Relaxed point defects in Cu2ZnSiTeSe3 (Cm)

Each is one defect in a periodic cell, named by the atoms that it adds and removes. Nearby atoms may have rearranged, and its site needn't be the most stable one. Unless it was free, the lattice is the bulk crystal's, which may come from another functional.

Zr in place of one Cu atom (Cu11Se18Si6Te6Zn6Zr, charge +3), loosely relaxed in r2SCAN:
48
Lattice="7.9517 -3.9651 -5.6459 4.0701 -7.9302 5.6434 -4.0701 -7.9302 -5.6434" pbc="T T T"
Te 3.841 -11.802 -7.137
Se 4.007 -7.901 -7.123
Cu 3.955 -13.901 -5.709
Cu -0.027 -10.079 -5.667
Cu 7.918 -10.011 -5.683
Cu 3.893 -9.783 -5.611
Cu 3.931 -6.032 -5.612
Zr 8.007 -18.514 -5.298
Se 1.954 -13.956 -4.378
Se 5.934 -13.705 -4.369
Se 5.926 -9.996 -4.364
Se 5.958 -5.76 -4.359
Se -1.992 -10.072 -4.288
Se 1.908 -9.843 -4.285
Se 1.93 -6.068 -4.304
Se 5.747 -17.872 -4.232
Se -1.839 -5.766 -4.21
Si 5.873 -11.843 -2.974
Zn 6.033 -7.939 -2.989
Zn 2.018 -3.965 -2.95
Zn 6.063 -15.612 -2.853
Zn 2.063 -11.931 -2.922
Zn -1.881 -8.062 -2.885
Si 1.895 -7.954 -2.933
Si 9.853 -8.019 -2.917
Si 5.828 -3.986 -2.888
Si 9.922 -15.699 -2.827
Se 4.072 -11.883 -1.534
Se 0.088 -7.968 -1.472
Se 8.035 -7.867 -1.541
Se 4.023 -4.003 -1.507
Te 3.901 -15.899 -1.409
Te 7.877 -11.906 -1.439
Te 3.921 -7.927 -1.45
Te -0.114 -12.084 -1.316
Te -0.074 -3.876 -1.337
Cu 4.098 -13.776 -0.097
Cu 7.957 -9.765 -0.132
Cu 4.031 -10.011 -0.044
Cu 0.001 -9.887 -0.027
Cu 4.003 -5.874 -0.005
Cu 0.065 -1.653 0.034
Se 2.016 -10.035 1.267
Se 6.027 -9.826 1.263
Se 1.982 -5.836 1.271
Zn 1.892 -7.93 2.54
Si 6.096 -7.929 2.557
Se 4.109 -8.024 3.859

Zr in place of one Cu atom (Cu11Se18Si6Te6Zn6Zr, charge +1), loosely relaxed in r2SCAN:
48
Lattice="7.9517 -3.9651 -5.6459 4.0701 -7.9302 5.6434 -4.0701 -7.9302 -5.6434" pbc="T T T"
Te 3.87 -11.856 -7.23
Se 4.006 -7.924 -7.106
Cu 0.047 -10.151 -5.802
Cu 3.945 -13.914 -5.671
Cu 3.928 -9.847 -5.647
Cu 3.934 -6.045 -5.63
Cu 8.006 -5.809 -5.565
Zr 7.641 -18.515 -4.938
Se 5.96 -10.051 -4.36
Se 5.95 -6.222 -4.384
Se 1.931 -13.951 -4.348
Se 5.934 -13.637 -4.334
Se -1.923 -10.112 -4.35
Se 1.938 -9.865 -4.319
Se 1.928 -6.097 -4.309
Se 5.582 -17.34 -4.183
Se -1.944 -5.801 -4.167
Si 6.073 -4.167 -3.364
Zn 2.124 -3.982 -2.957
Zn 2.006 -11.923 -2.887
Si 5.881 -11.831 -2.922
Zn -1.849 -8.11 -2.875
Zn 5.992 -8.116 -2.905
Si 1.919 -7.986 -2.942
Si 9.9 -8.001 -2.931
Si 9.929 -15.772 -2.81
Zn 6.039 -15.458 -2.769
Se 4.254 -3.985 -1.785
Se 8.047 -7.841 -1.585
Se 4.051 -11.868 -1.503
Se 0.125 -8.015 -1.476
Te 7.881 -11.849 -1.353
Te 3.89 -7.949 -1.384
Te -0.009 -3.975 -1.4
Te 3.836 -15.839 -1.327
Te -0.131 -12.093 -1.321
Cu 7.876 -9.667 -0.078
Cu 4.062 -5.742 -0.147
Cu 4.036 -13.73 -0.006
Cu 3.95 -10.027 0.044
Cu -0.008 -9.934 -0.012
Cu 0.043 -6.095 -0.014
Se 5.942 -9.771 1.341
Se 2.064 -5.858 1.282
Se 1.963 -10.033 1.365
Zn 1.962 -7.915 2.66
Si 5.993 -7.888 2.678
Se 4.052 -8.025 4.085

Zr in place of one Cu atom (Cu11Se18Si6Te6Zn6Zr, charge -1), relaxed in r2SCAN:
48
Lattice="7.9517 -3.9651 -5.6459 4.0701 -7.9302 5.6434 -4.0701 -7.9302 -5.6434" pbc="T T T"
Te 3.908 -11.735 -7.315
Se 3.998 -7.899 -7.141
Cu 4.109 -13.816 -5.836
Cu 0.023 -10.022 -5.84
Cu 3.981 -9.78 -5.63
Cu 3.93 -6.046 -5.617
Cu 7.944 -5.926 -5.376
Se 2.113 -13.854 -4.579
Zr 7.531 -18.549 -4.516
Se 6.019 -13.667 -4.384
Se 6.016 -10.058 -4.367
Se 1.952 -9.82 -4.369
Se 5.458 -17.264 -4.272
Se -1.912 -10.119 -4.34
Se 5.856 -6.344 -4.258
Se 1.921 -6.074 -4.314
Se -1.894 -5.764 -4.216
Si 5.856 -4.278 -3.274
Zn 2.01 -11.959 -3.052
Si 5.896 -11.876 -2.973
Si 1.951 -7.965 -2.966
Zn 2.099 -3.922 -3.021
Zn -1.781 -8.059 -2.927
Si 9.96 -15.813 -2.808
Zn 5.941 -15.48 -2.756
Zn 5.987 -8.218 -2.79
Se 4.153 -3.997 -1.683
Se 4.036 -11.879 -1.618
Se 8.124 -7.796 -1.641
Se 0.167 -8.001 -1.485
Te 3.716 -15.787 -1.438
Te 7.865 -11.886 -1.406
Te 0.015 -3.943 -1.372
Te -0.018 -12.128 -1.347
Te 3.862 -8.006 -1.324
Cu 7.823 -9.66 -0.249
Cu 4.057 -13.709 -0.08
Cu 4.109 -5.789 -0.103
Cu 3.99 -10.145 0.043
Cu 0.096 -9.955 -0.05
Cu 0.132 -6.08 -0.006
Se 5.997 -9.843 1.24
Se 2.129 -5.911 1.347
Se 2.033 -10.036 1.404
Si 5.683 -7.802 2.568
Si 2.069 -4.039 2.726
Zn 2.076 -7.96 2.795
Se 3.692 -7.954 4.631

Zr in place of one Cu atom (Cu11Se18Si6Te6Zn6Zr, charge -3), loosely relaxed in r2SCAN:
48
Lattice="7.9517 -3.9651 -5.6459 4.0701 -7.9302 5.6434 -4.0701 -7.9302 -5.6434" pbc="T T T"
Te 3.731 -11.849 -7.205
Se 3.885 -7.758 -7.012
Cu 4.076 -13.868 -5.714
Cu -0.094 -10.061 -5.747
Cu 3.969 -9.788 -5.748
Cu 7.843 -6.008 -5.64
Cu 3.978 -5.945 -5.477
Se 2.022 -13.968 -4.485
Se -2.103 -10.145 -4.399
Se 1.925 -9.745 -4.433
Se 5.981 -17.238 -4.331
Se 6.019 -13.693 -4.296
Se 5.964 -10.04 -4.349
Se 1.916 -6.068 -4.309
Se 5.937 -6.169 -4.206
Se -1.539 -6.313 -4.033
Si 5.709 -3.967 -3.282
Si 9.463 -15.769 -3.197
Zn 2.212 -11.902 -3.231
Si 5.967 -11.846 -2.925
Zn 6.011 -8.111 -2.873
Si 1.878 -7.946 -2.94
Zn 1.931 -3.96 -2.91
Zn -2.001 -8.303 -2.8
Zn 5.908 -15.547 -2.662
Te 0.051 -11.746 -1.674
Se 4.063 -11.91 -1.579
Se 8.123 -7.872 -1.551
Te -0.323 -3.964 -1.589
Te 3.614 -15.919 -1.542
Se 3.966 -4.032 -1.547
Te 7.962 -11.85 -1.39
Se 0.095 -8.006 -1.435
Te 3.866 -8.004 -1.379
Cu 4.041 -13.855 -0.175
Cu 0.023 -5.991 -0.088
Cu 4.046 -10.118 0.042
Cu 8.113 -9.72 -0.036
Cu 4.027 -5.844 -0.025
Cu 0.163 -9.867 0.119
Zr 0.396 -13.477 0.487
Se 6.109 -9.929 1.217
Se 2.017 -5.911 1.353
Se 2.126 -9.745 1.462
Si 5.53 -7.976 2.562
Si 1.921 -4.022 2.632
Zn 2.374 -7.807 2.95
Se 3.801 -7.714 4.944

Zr in place of one Cu atom (Cu11Se18Si6Te6Zn6Zr, charge -2, atomic moments summing to 0.5 μB), loosely relaxed in r2SCAN:
48
Lattice="7.9517 -3.9651 -5.6459 4.0701 -7.9302 5.6434 -4.0701 -7.9302 -5.6434" pbc="T T T"
Zr 3.576 -10.826 -10.18
Te 3.895 -11.757 -7.231
Se 3.997 -7.908 -7.141
Cu 4.149 -13.87 -5.834
Cu -0.033 -10.006 -5.797
Cu 3.982 -9.779 -5.606
Cu 3.917 -6.073 -5.614
Cu 7.9 -5.887 -5.348
Se 2.126 -13.822 -4.597
Se 6.038 -13.693 -4.363
Se 6.016 -10.07 -4.351
Se 1.932 -9.782 -4.377
Se 5.625 -17.296 -4.284
Se -1.961 -10.094 -4.315
Se 1.904 -6.049 -4.306
Se 5.831 -6.345 -4.224
Se -1.906 -5.726 -4.184
Si 5.868 -4.273 -3.221
Zn 1.998 -11.926 -3.076
Si 5.908 -11.893 -2.962
Zn -1.865 -7.986 -3.042
Zn 2.075 -3.916 -2.995
Si 1.901 -7.943 -2.95
Si 9.962 -15.738 -2.831
Zn 6 -8.228 -2.776
Zn 5.929 -15.521 -2.741
Se 4.137 -3.974 -1.661
Se 4.035 -11.881 -1.626
Se 8.147 -7.854 -1.622
Se 0.082 -7.991 -1.519
Te 3.687 -15.785 -1.447
Te 0 -12.095 -1.378
Te 7.877 -11.9 -1.394
Te 3.852 -7.997 -1.339
Te -0.007 -3.919 -1.345
Cu 7.92 -9.703 -0.179
Cu 4.032 -13.716 -0.08
Cu 0.1 -9.935 -0.057
Cu 4.11 -5.791 -0.101
Cu 4.018 -10.138 0.034
Cu 0.114 -6.093 -0.025
Se 6.029 -9.857 1.235
Se 2.117 -5.933 1.324
Se 2.043 -9.954 1.387
Si 5.673 -7.795 2.527
Si 2.082 -4.054 2.693
Zn 2.053 -7.929 2.753
Se 3.741 -7.985 4.53

Zr in place of one Cu atom (Cu11Se18Si6Te6Zn6Zr, atomic moments summing to 0.6 μB), loosely relaxed in r2SCAN:
48
Lattice="7.9517 -3.9651 -5.6459 4.0701 -7.9302 5.6434 -4.0701 -7.9302 -5.6434" pbc="T T T"
Te 3.864 -11.805 -7.281
Se 4.007 -7.922 -7.12
Cu 0.029 -10.106 -5.776
Cu 3.969 -13.868 -5.721
Cu 3.937 -9.834 -5.643
Cu 3.959 -6.054 -5.625
Cu 7.97 -5.823 -5.542
Zr 7.568 -18.601 -4.773
Se 1.97 -13.962 -4.384
Se 5.95 -13.65 -4.355
Se 5.974 -10.067 -4.364
Se -1.941 -10.103 -4.342
Se 1.944 -9.863 -4.316
Se 5.94 -6.274 -4.336
Se 1.955 -6.097 -4.301
Se 5.504 -17.323 -4.19
Se -1.924 -5.794 -4.242
Si 5.933 -4.201 -3.339
Zn 2.104 -3.977 -2.955
Zn 1.981 -11.955 -2.914
Si 5.894 -11.857 -2.939
Zn 5.998 -8.165 -2.876
Zn -1.835 -8.044 -2.928
Si 1.927 -7.984 -2.938
Si 9.935 -15.819 -2.834
Zn 6.034 -15.479 -2.785
Se 4.202 -3.998 -1.711
Se 8.06 -7.83 -1.586
Se 4.049 -11.865 -1.545
Se 0.124 -8.005 -1.485
Te 7.89 -11.868 -1.371
Te 3.891 -7.972 -1.365
Te -0.02 -3.968 -1.395
Te 3.847 -15.817 -1.327
Te -0.122 -12.093 -1.315
Cu 7.84 -9.679 -0.122
Cu 4.064 -5.778 -0.103
Cu 4.078 -13.694 -0.026
Cu 0.018 -9.931 -0.025
Cu 0.066 -6.088 -0.012
Cu 3.946 -10.062 0.052
Se 5.941 -9.805 1.327
Se 2.069 -5.871 1.32
Se 1.974 -10.03 1.389
Zn 2.041 -7.933 2.731
Si 5.975 -7.906 2.69
Si 1.976 -4.026 2.732
Se 4.051 -7.958 4.205

Zr in place of one Cu atom (Cu11Se18Si6Te6Zn6Zr, charge +2, atomic moments summing to 0.6 μB), loosely relaxed in r2SCAN:
48
Lattice="7.9517 -3.9651 -5.6459 4.0701 -7.9302 5.6434 -4.0701 -7.9302 -5.6434" pbc="T T T"
Se 4.011 -7.913 -7.108
Te 3.817 -11.866 -7.025
Cu 3.974 -13.982 -5.659
Cu 7.91 -10.011 -5.67
Cu -0.074 -10.071 -5.634
Cu 3.916 -9.786 -5.599
Cu 3.927 -6.061 -5.575
Cu 7.966 -5.63 -5.621
Zr 8.019 -18.275 -5.528
Se 1.953 -14.004 -4.376
Se 5.956 -13.752 -4.333
Se -2.05 -10.012 -4.279
Se 5.932 -10.02 -4.321
Se 1.906 -9.815 -4.305
Se 1.91 -6.079 -4.291
Se 5.949 -5.796 -4.305
Se 5.809 -17.926 -4.176
Se -1.877 -5.815 -4.1
Zn 2.107 -11.92 -2.989
Si 5.891 -11.882 -2.944
Si 1.876 -7.956 -2.911
Si 9.835 -7.96 -2.947
Zn 6.031 -7.94 -2.95
Zn 2.017 -3.985 -2.929
Zn 6.057 -15.697 -2.837
Si 9.934 -15.731 -2.822
Zn -1.948 -8.033 -2.803
Si 5.837 -4.014 -2.834
Te -0.084 -11.955 -1.457
Se 4.071 -11.93 -1.528
Se 8.05 -7.92 -1.516
Se 4.009 -4.014 -1.467
Te 3.873 -15.901 -1.399
Te 7.905 -11.942 -1.43
Se 0.077 -7.972 -1.446
Te 3.904 -7.957 -1.427
Te -0.073 -3.881 -1.325
Cu 8.035 -9.822 -0.094
Cu 4.018 -13.802 -0.031
Cu 4.046 -10.057 -0.035
Cu 0.02 -9.872 0.011
Cu 3.995 -5.896 0.005
Se 2.031 -10.049 1.28
Se 6.058 -9.863 1.253
Se 1.973 -5.815 1.276
Zn 1.907 -7.922 2.527
Si 6.075 -7.972 2.56
Se 4.096 -8.071 3.831
